Relaxed structures from a DFT study of Si on W's site in free-standing monolayer 2H-WSe2

They can include metastable forms and reference structures, such as a clean host or a free molecule. Learned potentials proposed many of the starting structures, and made any amorphous part.

A slab (Se72SiW35, charge +2), relaxed in r2SCAN+rVV10:
108
Lattice="19.7951 0 0 -9.8975 17.143 0 0 0 19" pbc="T T F"
Se 0.029 2.063 7.626
Se 8.127 16.087 7.627
Se 16.416 1.951 7.675
Se -1.681 4.815 7.741
Se 1.67 4.828 7.75
Se 4.888 16.191 7.741
Se 9.873 1.908 7.822
Se 13.147 1.916 7.779
Se 4.957 4.737 7.843
Se 8.239 4.76 7.841
Se 11.523 4.776 7.807
Se 14.811 4.799 7.779
Se -3.315 7.646 7.797
Se -0.005 7.642 7.801
Se 3.311 7.622 7.824
Se 6.603 7.617 7.823
Se 9.894 7.628 7.841
Se 13.182 7.638 7.822
Se -1.656 10.489 7.825
Se 1.645 10.479 7.807
Se 4.953 10.465 7.824
Se 8.273 10.482 7.843
Se -0.014 13.333 7.825
Se 3.277 13.327 7.801
Se 6.551 13.283 7.75
Se 1.618 16.191 7.797
Se 3.304 1.826 7.91
Se 6.59 1.89 7.863
Se -4.955 10.491 7.857
Se 11.555 10.491 7.863
Se -3.311 13.34 7.88
Se -6.586 13.361 7.91
Se 9.968 13.369 7.91
Se -4.966 16.166 7.91
Se -1.666 16.189 7.857
Se -8.371 16.262 8.223
Si 19.205 0.341 9.098
W 16.44 0.06 9.349
W 18.066 2.876 9.349
W 13.178 0.004 9.444
W 14.823 2.871 9.418
W 1.685 2.973 9.43
W -0.005 5.706 9.438
W 16.484 5.728 9.445
W 8.165 14.198 9.43
W 4.953 14.294 9.438
W 9.905 0.007 9.493
W 4.953 2.847 9.536
W 8.244 2.853 9.511
W 11.531 2.871 9.473
W 3.288 5.703 9.484
W 6.59 5.725 9.504
W 9.895 5.716 9.497
W 13.177 5.722 9.473
W -1.66 8.572 9.475
W 1.649 8.579 9.476
W 4.96 8.565 9.492
W 8.235 8.573 9.504
W 11.549 8.577 9.512
W 14.844 8.562 9.493
W -3.287 11.417 9.52
W 0.007 11.425 9.49
W 3.292 11.426 9.476
W 6.602 11.443 9.484
W 9.909 11.43 9.536
W -1.633 14.281 9.52
W 1.644 14.295 9.475
W 6.605 0 9.551
W -6.594 11.423 9.551
W -4.934 14.277 9.591
W -8.134 14.22 9.693
W -6.484 17.077 9.692
Se 0.038 1.816 10.916
Se 8.344 16.203 10.916
Se 13.2 1.911 11.111
Se 16.485 1.912 11.063
Se -1.663 4.72 11.08
Se 14.842 4.755 11.111
Se -3.295 7.598 11.144
Se -0.009 7.603 11.123
Se 3.293 7.619 11.146
Se 4.946 10.482 11.146
Se 3.308 13.349 11.123
Se 1.67 16.198 11.144
Se 4.978 16.224 11.08
Se 3.258 1.942 11.202
Se 6.615 1.917 11.204
Se 9.912 1.911 11.163
Se 1.618 4.793 11.15
Se 4.94 4.776 11.173
Se 8.248 4.769 11.168
Se 11.548 4.761 11.155
Se 6.592 7.623 11.177
Se 9.891 7.616 11.168
Se 13.199 7.603 11.163
Se -4.926 10.438 11.186
Se -1.628 10.455 11.165
Se 1.657 10.472 11.155
Se 8.231 10.477 11.173
Se 11.545 10.456 11.204
Se -3.245 13.302 11.208
Se 0.03 13.326 11.165
Se 6.556 13.345 11.15
Se 9.844 13.35 11.203
Se -1.605 16.19 11.185
Se -6.503 13.238 11.305
Se -4.818 16.156 11.305
Se -8.058 16.081 11.374

A slab (Se72SiW35, charge +2, net moment 2 μB), relaxed in r2SCAN+rVV10:
108
Lattice="19.7951 0 0 -9.8975 17.143 0 0 0 19" pbc="T T F"
Se 0.031 2.084 7.637
Se 8.139 16.09 7.631
Se 16.433 1.942 7.673
Se -1.676 4.829 7.743
Se 1.675 4.845 7.748
Se 4.895 16.185 7.745
Se 9.873 1.905 7.825
Se 13.157 1.916 7.787
Se 4.951 4.739 7.841
Se 8.238 4.759 7.844
Se 11.528 4.77 7.817
Se 14.816 4.793 7.786
Se -3.313 7.648 7.803
Se 3.309 7.63 7.824
Se 6.602 7.612 7.832
Se 9.893 7.621 7.838
Se 13.184 7.638 7.824
Se -0.008 7.652 7.802
Se -1.657 10.495 7.827
Se 1.645 10.483 7.813
Se 4.943 10.463 7.817
Se 8.261 10.472 7.831
Se -0.017 13.336 7.827
Se 3.277 13.329 7.801
Se 6.557 13.276 7.752
Se 1.625 16.19 7.806
Se 3.295 1.825 7.927
Se 6.586 1.892 7.869
Se -4.955 10.488 7.85
Se 11.559 10.48 7.861
Se -3.312 13.342 7.883
Se 9.969 13.339 7.887
Se -6.581 13.356 7.899
Se -4.974 16.167 7.903
Se -1.665 16.193 7.857
Se -8.389 16.265 8.212
Si 19.272 0.316 9.085
W 13.19 0.005 9.45
W 16.45 0.055 9.351
W 14.847 2.858 9.423
W 18.065 2.894 9.352
W 1.669 3.001 9.438
W 0.004 5.721 9.441
W 16.485 5.729 9.449
W 8.179 14.205 9.424
W 4.955 14.284 9.439
W 9.906 0.007 9.498
W 4.95 2.857 9.539
W 8.248 2.855 9.515
W 11.53 2.86 9.478
W 3.292 5.717 9.487
W 6.585 5.713 9.507
W 9.895 5.715 9.501
W 13.185 5.725 9.478
W -1.659 8.581 9.479
W 1.645 8.581 9.48
W 4.954 8.573 9.493
W 8.243 8.574 9.503
W 11.544 8.564 9.511
W 14.845 8.566 9.497
W -6.584 11.425 9.542
W -3.294 11.414 9.52
W 0.005 11.43 9.493
W 3.296 11.432 9.478
W 6.591 11.426 9.48
W 9.895 11.414 9.522
W -1.633 14.287 9.522
W 1.643 14.289 9.479
W -3.299 17.134 9.548
W -4.938 14.283 9.588
W -8.165 14.205 9.653
W -6.493 17.065 9.693
Se 0.04 1.84 10.907
Se 8.389 16.207 10.9
Se 13.212 1.91 11.114
Se 16.505 1.901 11.071
Se -1.656 4.733 11.086
Se 14.848 4.749 11.114
Se -3.294 7.601 11.147
Se -0.011 7.613 11.13
Se 6.57 13.338 11.142
Se 3.311 13.351 11.129
Se 1.677 16.196 11.145
Se 4.992 16.214 11.083
Se 3.252 1.94 11.198
Se 6.609 1.913 11.2
Se 9.91 1.907 11.171
Se 1.625 4.813 11.16
Se 4.934 4.778 11.181
Se 8.247 4.768 11.173
Se 11.553 4.757 11.155
Se 3.293 7.629 11.151
Se 6.593 7.622 11.171
Se 9.889 7.614 11.173
Se 13.199 7.607 11.167
Se -4.932 10.443 11.189
Se -1.632 10.464 11.169
Se 1.657 10.477 11.155
Se 4.941 10.482 11.153
Se 8.227 10.475 11.172
Se 11.543 10.457 11.191
Se -3.253 13.306 11.205
Se 0.025 13.328 11.17
Se 9.85 13.327 11.186
Se -1.609 16.192 11.188
Se -6.527 13.258 11.289
Se -4.83 16.153 11.307
Se -8.068 16.08 11.369

A slab (Se72SiW35, charge +2), relaxed in r2SCAN+rVV10:
108
Lattice="19.7951 0 0 -9.8975 17.143 0 0 0 19" pbc="T T F"
Se 6.606 1.903 7.836
Se 9.898 1.904 7.825
Se 13.19 1.903 7.836
Se -1.653 4.817 7.791
Se 1.654 4.817 7.791
Se 4.953 4.766 7.835
Se 8.249 4.76 7.835
Se 11.546 4.76 7.835
Se 14.843 4.766 7.835
Se -3.304 7.626 7.835
Se 0 7.631 7.843
Se 3.304 7.626 7.835
Se 6.6 7.615 7.826
Se 9.898 7.615 7.835
Se 13.195 7.615 7.826
Se -4.943 10.465 7.834
Se -1.645 10.477 7.825
Se 1.645 10.477 7.825
Se 4.944 10.465 7.834
Se 8.245 10.467 7.836
Se 11.551 10.467 7.836
Se -6.551 13.299 7.792
Se -3.287 13.324 7.844
Se 0 13.326 7.825
Se 3.288 13.324 7.844
Se 6.552 13.299 7.792
Se -4.897 16.162 7.791
Se -1.639 16.188 7.835
Se 1.64 16.188 7.835
Se 4.898 16.162 7.791
Se 0 1.926 7.92
Se 3.293 1.898 7.854
Se 16.503 1.898 7.854
Se 9.898 13.338 7.854
Se -8.228 16.177 7.92
Se 8.228 16.177 7.919
W 9.898 0.009 9.5
W 4.956 2.859 9.5
W 8.257 2.851 9.501
W 11.539 2.851 9.501
W 14.84 2.859 9.5
W -1.69 2.995 9.5
W 1.691 2.995 9.5
W -3.289 5.717 9.5
W 0 5.705 9.5
W 3.29 5.718 9.5
W 6.599 5.721 9.501
W 9.898 5.712 9.501
W 13.196 5.721 9.501
W -1.657 8.585 9.5
W 1.657 8.585 9.5
W 4.958 8.564 9.501
W 8.241 8.563 9.501
W 11.555 8.564 9.501
W 14.837 8.564 9.501
W -6.588 11.432 9.5
W -3.289 11.411 9.5
W 0 11.427 9.5
W 3.289 11.411 9.5
W 6.588 11.432 9.5
W 9.898 11.418 9.5
W -8.148 14.178 9.5
W 8.148 14.178 9.5
W -4.955 14.287 9.5
W -1.631 14.282 9.5
W 1.632 14.282 9.5
W 4.956 14.287 9.5
Si -9.898 17.141 9.497
W -6.456 17.106 9.5
W -3.299 17.129 9.5
W 3.3 17.129 9.5
W 6.457 17.106 9.5
Se 0.001 1.924 11.077
Se 3.293 1.898 11.146
Se 16.503 1.898 11.146
Se 9.898 13.338 11.146
Se -8.228 16.178 11.079
Se 8.229 16.178 11.078
Se 6.605 1.902 11.165
Se 9.898 1.904 11.176
Se 13.19 1.902 11.165
Se -1.653 4.816 11.209
Se 1.653 4.816 11.209
Se 4.953 4.765 11.166
Se 8.249 4.76 11.166
Se 11.546 4.76 11.166
Se 14.843 4.765 11.166
Se -3.304 7.626 11.166
Se 0 7.63 11.157
Se 3.304 7.626 11.166
Se 6.6 7.615 11.176
Se 9.898 7.615 11.166
Se 13.195 7.615 11.176
Se -4.943 10.465 11.167
Se -1.645 10.477 11.176
Se 1.645 10.477 11.176
Se 4.944 10.465 11.167
Se 8.245 10.468 11.165
Se 11.551 10.468 11.165
Se -6.551 13.3 11.209
Se -3.287 13.324 11.157
Se 0 13.326 11.176
Se 3.288 13.324 11.157
Se 6.552 13.3 11.209
Se -4.898 16.163 11.209
Se -1.639 16.188 11.166
Se 1.64 16.188 11.166
Se 4.899 16.163 11.209

A slab (Se72SiW35, charge +2, net moment 4 μB), relaxed in r2SCAN+rVV10:
108
Lattice="19.7951 0 0 -9.8975 17.143 0 0 0 19" pbc="T T F"
Se 16.443 1.936 7.724
Se 0.027 2.036 7.708
Se 8.149 16.102 7.708
Se 9.884 1.902 7.825
Se 13.168 1.913 7.803
Se -1.67 4.808 7.773
Se 1.669 4.822 7.769
Se 4.955 4.754 7.826
Se 8.247 4.762 7.83
Se 11.539 4.767 7.819
Se 14.825 4.784 7.803
Se -3.306 7.638 7.816
Se -0.008 7.638 7.813
Se 3.305 7.629 7.819
Se 6.604 7.616 7.824
Se 9.898 7.621 7.83
Se 13.192 7.633 7.825
Se -1.653 10.488 7.832
Se 1.646 10.479 7.821
Se 4.943 10.466 7.819
Se 8.259 10.476 7.826
Se -0.012 13.332 7.832
Se 3.279 13.332 7.813
Se 6.556 13.287 7.769
Se 1.63 16.188 7.816
Se 4.899 16.186 7.773
Se 3.321 1.858 7.867
Se 6.605 1.89 7.854
Se -4.951 10.483 7.85
Se 11.564 10.478 7.854
Se -6.573 13.344 7.872
Se -3.301 13.335 7.879
Se 9.949 13.339 7.867
Se -4.945 16.164 7.872
Se -1.656 16.19 7.85
Se -8.41 16.285 8.3
Si 19.168 0.363 9.239
W 16.426 0.046 9.409
W 18.071 2.895 9.409
W 1.698 2.96 9.449
W 8.183 14.192 9.449
W 9.905 0.004 9.501
W 13.184 0.002 9.469
W 4.962 2.863 9.512
W 8.255 2.862 9.505
W 11.533 2.86 9.485
W 14.842 2.86 9.452
W -3.307 5.724 9.469
W 0.003 5.714 9.461
W 3.298 5.722 9.483
W 6.594 5.715 9.495
W 9.898 5.714 9.495
W 13.188 5.726 9.485
W -1.654 8.578 9.49
W 1.646 8.573 9.485
W 4.953 8.57 9.489
W 8.246 8.576 9.495
W 11.547 8.564 9.505
W 14.847 8.564 9.501
W -6.583 11.429 9.536
W -3.293 11.413 9.521
W 0.005 11.427 9.499
W 3.297 11.431 9.485
W 6.592 11.427 9.483
W 9.899 11.414 9.512
W -1.632 14.289 9.521
W 1.642 14.287 9.49
W 4.951 14.284 9.461
W -3.291 17.13 9.536
W -8.166 14.17 9.617
W -4.942 14.283 9.567
W -6.457 17.13 9.618
Se 0.047 1.857 10.988
Se 8.313 16.175 10.988
Se 13.2 1.911 11.134
Se 16.488 1.91 11.118
Se -1.654 4.747 11.121
Se 14.843 4.757 11.134
Se -0.005 7.611 11.143
Se 3.304 13.343 11.143
Se 4.96 16.203 11.121
Se 6.615 1.917 11.183
Se 9.905 1.909 11.169
Se 3.294 1.95 11.182
Se 1.641 4.795 11.159
Se 4.947 4.777 11.166
Se 8.249 4.771 11.166
Se 11.55 4.761 11.157
Se -3.293 7.606 11.158
Se 3.299 7.624 11.153
Se 6.598 7.62 11.161
Se 9.89 7.614 11.166
Se 13.198 7.611 11.169
Se -4.934 10.446 11.188
Se -1.634 10.465 11.175
Se 1.659 10.472 11.158
Se 4.945 10.475 11.153
Se 8.235 10.471 11.166
Se 11.545 10.456 11.183
Se -3.262 13.312 11.196
Se 0.018 13.326 11.175
Se 6.565 13.325 11.159
Se 9.856 13.315 11.182
Se -1.616 16.194 11.188
Se 1.665 16.193 11.158
Se -6.529 13.268 11.283
Se -8.057 16.08 11.292
Se -4.857 16.164 11.283

A slab (Se72SiW35, net moment 2 μB), relaxed in r2SCAN+rVV10:
108
Lattice="19.7951 0 0 -9.8975 17.143 0 0 0 19" pbc="T T F"
Se 0.031 2.052 7.641
Se 8.136 16.09 7.641
Se 16.435 1.939 7.684
Se -1.671 4.813 7.735
Se 1.674 4.828 7.743
Se 6.553 13.279 7.743
Se 4.894 16.183 7.735
Se 6.594 1.89 7.844
Se 9.878 1.905 7.81
Se 13.159 1.911 7.771
Se 4.955 4.747 7.824
Se 8.241 4.759 7.823
Se 11.53 4.772 7.799
Se 14.822 4.791 7.771
Se -3.311 7.643 7.789
Se -0.004 7.642 7.79
Se 3.309 7.628 7.805
Se 6.602 7.617 7.814
Se 9.896 7.626 7.823
Se 13.186 7.636 7.81
Se -4.951 10.49 7.834
Se -1.656 10.489 7.812
Se 1.644 10.479 7.798
Se 4.945 10.463 7.804
Se 8.263 10.478 7.824
Se 11.557 10.487 7.844
Se -0.015 13.332 7.812
Se 3.277 13.325 7.79
Se -1.663 16.185 7.834
Se 1.623 16.188 7.789
Se 3.318 1.836 7.881
Se -3.31 13.339 7.858
Se -6.591 13.362 7.89
Se 9.967 13.351 7.881
Se -4.97 16.169 7.89
Se -8.417 16.287 8.214
Si 19.238 0.322 9.136
W 16.437 0.04 9.353
W 14.83 2.866 9.411
W 18.081 2.888 9.353
W 1.69 2.967 9.419
W -3.303 5.725 9.435
W -0.001 5.714 9.428
W 8.172 14.195 9.419
W 4.948 14.286 9.428
W 3.288 17.141 9.435
W 9.902 0.001 9.478
W 4.957 2.856 9.51
W 8.247 2.855 9.492
W 11.537 2.863 9.46
W 3.292 5.724 9.468
W 6.595 5.719 9.485
W 9.894 5.716 9.48
W 13.186 5.72 9.46
W -4.948 8.567 9.478
W -1.656 8.574 9.462
W 1.65 8.578 9.463
W 4.951 8.57 9.476
W 8.242 8.571 9.485
W 11.548 8.573 9.492
W -6.583 11.421 9.523
W -3.29 11.419 9.501
W 0.003 11.426 9.475
W 3.294 11.425 9.463
W 6.586 11.43 9.468
W 9.902 11.422 9.509
W -1.637 14.282 9.501
W 1.644 14.289 9.462
W -3.285 17.133 9.523
W -8.17 14.232 9.646
W -4.93 14.275 9.564
W -6.514 17.102 9.646
Se 0.044 1.821 10.915
Se 8.342 16.194 10.915
Se 9.91 1.907 11.143
Se 13.206 1.906 11.099
Se 16.493 1.906 11.055
Se -1.653 4.728 11.077
Se 1.628 4.794 11.133
Se 8.248 4.767 11.15
Se 11.551 4.759 11.134
Se 14.849 4.753 11.099
Se -3.293 7.6 11.127
Se -0.006 7.607 11.111
Se 3.293 7.625 11.135
Se 9.893 7.616 11.15
Se 13.201 7.606 11.143
Se -1.633 10.459 11.147
Se 1.654 10.473 11.136
Se 4.941 10.478 11.135
Se 0.023 13.327 11.147
Se 3.306 13.344 11.111
Se 6.56 13.335 11.133
Se 1.668 16.194 11.127
Se 4.976 16.21 11.077
Se 3.275 1.948 11.173
Se 6.611 1.912 11.174
Se 4.941 4.779 11.151
Se 6.593 7.622 11.151
Se -4.928 10.445 11.167
Se 8.229 10.474 11.151
Se 11.546 10.461 11.174
Se -3.254 13.307 11.187
Se 9.847 13.332 11.173
Se -1.613 16.188 11.167
Se -6.526 13.26 11.26
Se -4.849 16.164 11.26
Se -8.08 16.093 11.359

A slab (Se72SiW35), relaxed in r2SCAN+rVV10:
108
Lattice="19.7951 0 0 -9.8975 17.143 0 0 0 19" pbc="T T F"
Se 0.044 2.093 7.638
Se 8.164 16.081 7.631
Se 16.44 1.938 7.679
Se -1.67 4.829 7.74
Se 1.675 4.859 7.737
Se 6.563 13.278 7.745
Se 4.915 16.184 7.742
Se 9.879 1.903 7.818
Se 13.165 1.908 7.78
Se 4.947 4.738 7.835
Se 8.238 4.752 7.833
Se 11.532 4.767 7.807
Se 14.826 4.79 7.778
Se -3.312 7.65 7.796
Se 3.308 7.635 7.812
Se 6.598 7.608 7.818
Se 9.897 7.616 7.825
Se 13.19 7.63 7.817
Se -0.006 7.659 7.793
Se -4.951 10.489 7.839
Se -1.658 10.496 7.82
Se 1.641 10.488 7.802
Se 4.941 10.464 7.803
Se 8.253 10.462 7.818
Se 11.563 10.475 7.847
Se -0.014 13.338 7.819
Se 3.281 13.327 7.793
Se 9.967 13.317 7.848
Se -1.663 16.188 7.848
Se 1.633 16.19 7.798
Se 3.281 1.815 7.933
Se 6.579 1.89 7.857
Se -6.581 13.349 7.887
Se -3.314 13.341 7.871
Se -4.977 16.166 7.89
Se -8.416 16.262 8.211
Si 19.28 0.324 9.094
W 16.477 0.044 9.348
W 18.079 2.893 9.348
W 14.842 2.862 9.416
W 1.657 3.027 9.435
W -3.304 5.733 9.441
W 0.007 5.734 9.433
W 8.204 14.194 9.413
W 4.958 14.281 9.428
W 3.302 17.14 9.442
W 9.908 0.003 9.486
W 8.245 2.848 9.501
W 4.945 2.855 9.527
W 11.54 2.86 9.468
W 3.288 5.728 9.476
W 6.589 5.713 9.493
W 9.895 5.711 9.487
W 13.19 5.715 9.467
W -4.949 8.569 9.486
W -1.659 8.582 9.469
W 1.648 8.589 9.468
W 4.952 8.575 9.479
W 8.242 8.561 9.486
W 11.548 8.562 9.495
W -6.581 11.423 9.527
W -3.294 11.418 9.51
W 0.003 11.433 9.483
W 3.296 11.427 9.466
W 6.583 11.423 9.464
W 9.892 11.411 9.497
W -1.636 14.282 9.511
W 1.649 14.29 9.469
W -3.297 17.132 9.533
W 11.589 14.188 9.607
W -4.938 14.285 9.573
W -6.507 17.043 9.681
Se 0.053 1.857 10.902
Se 8.431 16.188 10.889
Se 13.216 1.904 11.104
Se 16.51 1.9 11.057
Se -1.65 4.737 11.076
Se 14.854 4.75 11.105
Se 11.553 4.756 11.141
Se -3.294 7.606 11.136
Se -0.008 7.623 11.119
Se 3.295 7.636 11.138
Se 13.2 7.603 11.149
Se 1.655 10.482 11.142
Se 4.943 10.482 11.138
Se 8.226 10.466 11.147
Se 3.316 13.347 11.115
Se 6.577 13.334 11.122
Se 1.681 16.195 11.133
Se 5.008 16.209 11.071
Se 3.243 1.934 11.175
Se 6.604 1.91 11.184
Se 9.913 1.905 11.152
Se 1.627 4.832 11.156
Se 4.935 4.778 11.163
Se 8.247 4.763 11.156
Se 6.591 7.62 11.154
Se 9.892 7.611 11.154
Se -4.935 10.448 11.176
Se -1.634 10.466 11.155
Se 11.539 10.457 11.169
Se -3.261 13.308 11.192
Se 0.026 13.332 11.156
Se 9.85 13.308 11.165
Se -1.611 16.19 11.172
Se -6.556 13.277 11.258
Se -4.834 16.152 11.289
Se -8.08 16.09 11.369

A slab (Se72SiW35, net moment 2 μB), relaxed in r2SCAN+rVV10:
108
Lattice="19.7951 0 0 -9.8975 17.143 0 0 0 19" pbc="T T F"
Se 6.6 1.901 7.837
Se 9.898 1.902 7.831
Se 13.196 1.901 7.838
Se -1.653 4.818 7.803
Se 1.653 4.818 7.803
Se 4.948 4.766 7.835
Se 8.248 4.757 7.836
Se 11.548 4.757 7.837
Se 14.848 4.766 7.835
Se -3.302 7.63 7.834
Se 0 7.638 7.839
Se 3.303 7.63 7.834
Se 6.598 7.614 7.832
Se 9.898 7.611 7.833
Se 13.198 7.614 7.833
Se -4.942 10.467 7.83
Se -1.646 10.48 7.83
Se 1.647 10.48 7.83
Se 4.942 10.467 7.83
Se 8.241 10.461 7.839
Se 11.555 10.461 7.839
Se -6.573 13.305 7.813
Se -3.294 13.326 7.842
Se 0 13.332 7.829
Se 3.294 13.326 7.842
Se 6.574 13.305 7.813
Se 9.898 13.3 7.833
Se -4.914 16.166 7.799
Se -1.644 16.188 7.836
Se 1.644 16.188 7.836
Se 4.914 16.166 7.8
Se 0 1.939 7.921
Se 3.292 1.901 7.852
Se 16.503 1.901 7.853
Se -8.251 16.179 7.921
Se 8.252 16.179 7.921
W 9.898 0.003 9.5
W 8.252 2.85 9.5
W 11.543 2.85 9.5
W 4.953 2.863 9.5
W 14.843 2.863 9.5
W -1.686 2.981 9.501
W 1.687 2.981 9.501
W -3.293 5.73 9.5
W 0 5.728 9.5
W 3.293 5.73 9.5
W 6.596 5.714 9.5
W 9.898 5.71 9.5
W 13.2 5.714 9.5
W -1.653 8.584 9.5
W 1.654 8.584 9.5
W 4.951 8.571 9.5
W 8.246 8.558 9.5
W 11.55 8.558 9.5
W 14.844 8.571 9.5
W -6.577 11.42 9.5
W -3.295 11.416 9.5
W 0 11.432 9.5
W 3.296 11.416 9.5
W 6.577 11.42 9.5
W 9.898 11.409 9.5
W 8.214 14.179 9.5
W 11.582 14.179 9.5
W -4.951 14.284 9.5
W -1.64 14.282 9.5
W 1.64 14.282 9.5
W 4.951 14.284 9.5
W -6.482 17.117 9.5
W -3.301 17.127 9.5
W 3.302 17.127 9.5
W 6.483 17.116 9.5
Si 9.898 17.095 9.499
Se 0 1.939 11.081
Se 3.293 1.901 11.148
Se 16.503 1.901 11.149
Se -8.252 16.179 11.078
Se 8.253 16.179 11.078
Se 6.6 1.901 11.162
Se 9.898 1.902 11.169
Se 13.196 1.901 11.162
Se -1.653 4.819 11.198
Se 1.654 4.818 11.198
Se 4.948 4.766 11.165
Se 8.248 4.757 11.163
Se 11.548 4.757 11.163
Se 14.847 4.766 11.165
Se -3.302 7.631 11.166
Se 0 7.638 11.161
Se 3.303 7.631 11.166
Se 6.598 7.614 11.167
Se 9.898 7.611 11.166
Se 13.198 7.614 11.167
Se -4.942 10.467 11.17
Se -1.646 10.481 11.169
Se 1.646 10.48 11.169
Se 4.942 10.467 11.17
Se 8.241 10.461 11.161
Se 11.555 10.461 11.161
Se -6.573 13.305 11.187
Se -3.293 13.326 11.158
Se 0 13.332 11.17
Se 3.294 13.325 11.158
Se 6.574 13.305 11.187
Se 9.898 13.3 11.167
Se -4.914 16.166 11.2
Se -1.644 16.188 11.164
Se 1.644 16.188 11.164
Se 4.914 16.166 11.201

A slab (Se72SiW35, charge +1, net moment 1 μB), relaxed in r2SCAN+rVV10:
108
Lattice="19.7951 0 0 -9.8975 17.143 0 0 0 19" pbc="T T F"
Se 0.036 2.081 7.631
Se 8.146 16.088 7.627
Se 16.427 1.945 7.676
Se -1.675 4.822 7.741
Se 1.673 4.842 7.746
Se 6.559 13.28 7.749
Se 4.902 16.187 7.742
Se 9.876 1.905 7.821
Se 13.156 1.912 7.779
Se 4.953 4.737 7.841
Se 8.239 4.756 7.838
Se 11.527 4.771 7.808
Se 14.818 4.795 7.777
Se -3.314 7.648 7.797
Se -0.005 7.649 7.798
Se 3.311 7.627 7.819
Se 6.601 7.612 7.824
Se 9.896 7.622 7.833
Se 13.185 7.634 7.82
Se -4.952 10.49 7.847
Se -1.657 10.492 7.823
Se 1.645 10.483 7.807
Se 4.948 10.464 7.814
Se 8.263 10.47 7.83
Se -0.014 13.335 7.823
Se 3.28 13.327 7.798
Se 1.625 16.19 7.799
Se 3.294 1.821 7.924
Se 6.585 1.89 7.863
Se 11.559 10.482 7.855
Se -3.312 13.341 7.877
Se 9.972 13.34 7.883
Se -6.582 13.355 7.899
Se -4.974 16.167 7.903
Se -1.666 16.189 7.854
Se -8.397 16.269 8.218
Si 19.242 0.336 9.095
W 16.46 0.053 9.348
W 18.071 2.885 9.348
W 13.19 0 9.443
W 14.832 2.867 9.416
W 1.672 2.997 9.434
W -3.308 5.731 9.442
W 0.001 5.719 9.436
W 8.185 14.2 9.421
W 4.956 14.287 9.434
W 9.906 0.005 9.491
W 4.95 2.851 9.535
W 8.245 2.85 9.508
W 11.536 2.864 9.471
W 3.29 5.714 9.482
W 6.591 5.718 9.5
W 9.895 5.714 9.493
W 13.184 5.718 9.469
W -1.659 8.576 9.472
W 1.649 8.582 9.473
W 4.956 8.571 9.487
W 8.241 8.567 9.496
W 11.548 8.569 9.504
W 14.845 8.566 9.49
W -6.585 11.42 9.539
W -3.291 11.417 9.515
W 0.005 11.429 9.487
W 3.296 11.427 9.472
W 6.593 11.43 9.476
W 9.899 11.415 9.517
W -1.634 14.281 9.517
W 1.647 14.292 9.473
W -3.296 17.137 9.544
W -4.936 14.281 9.584
W -8.166 14.209 9.651
W -6.498 17.062 9.691
Se 0.043 1.843 10.912
Se 8.391 16.204 10.904
Se 13.208 1.908 11.108
Se 16.496 1.906 11.06
Se -1.658 4.729 11.078
Se 11.551 4.759 11.147
Se 14.848 4.753 11.107
Se -3.295 7.602 11.139
Se -0.008 7.612 11.122
Se 3.294 7.626 11.143
Se 1.657 10.477 11.148
Se 4.945 10.481 11.144
Se 3.313 13.348 11.12
Se 6.57 13.34 11.137
Se 1.676 16.196 11.139
Se 4.995 16.216 11.076
Se 3.252 1.939 11.193
Se 6.61 1.913 11.196
Se 9.914 1.908 11.159
Se 1.623 4.812 11.154
Se 4.939 4.777 11.17
Se 8.248 4.766 11.164
Se 6.592 7.622 11.166
Se 9.893 7.613 11.163
Se 13.2 7.603 11.156
Se -4.929 10.442 11.182
Se -1.631 10.46 11.16
Se 8.228 10.47 11.162
Se 11.543 10.456 11.186
Se -3.252 13.305 11.201
Se 0.029 13.328 11.162
Se 9.851 13.325 11.182
Se -1.608 16.189 11.18
Se -6.526 13.254 11.282
Se -4.826 16.153 11.299
Se -8.071 16.079 11.373
